Relaxed crystal structures

Ta4MoFe (Cmmm), relaxed in r2SCAN:
{"group": "Cmmm", "cell": {"a": 4.469, "b": 9.858, "c": 4.466}, "sites": [["Mo", "2a", 0, 0, 0], ["Fe", "2c", 0.5, 0, 0.5], ["Ta", "4i", 0, 0.3423, 0], ["Ta", "4j", 0, 0.1572, 0.5]]}
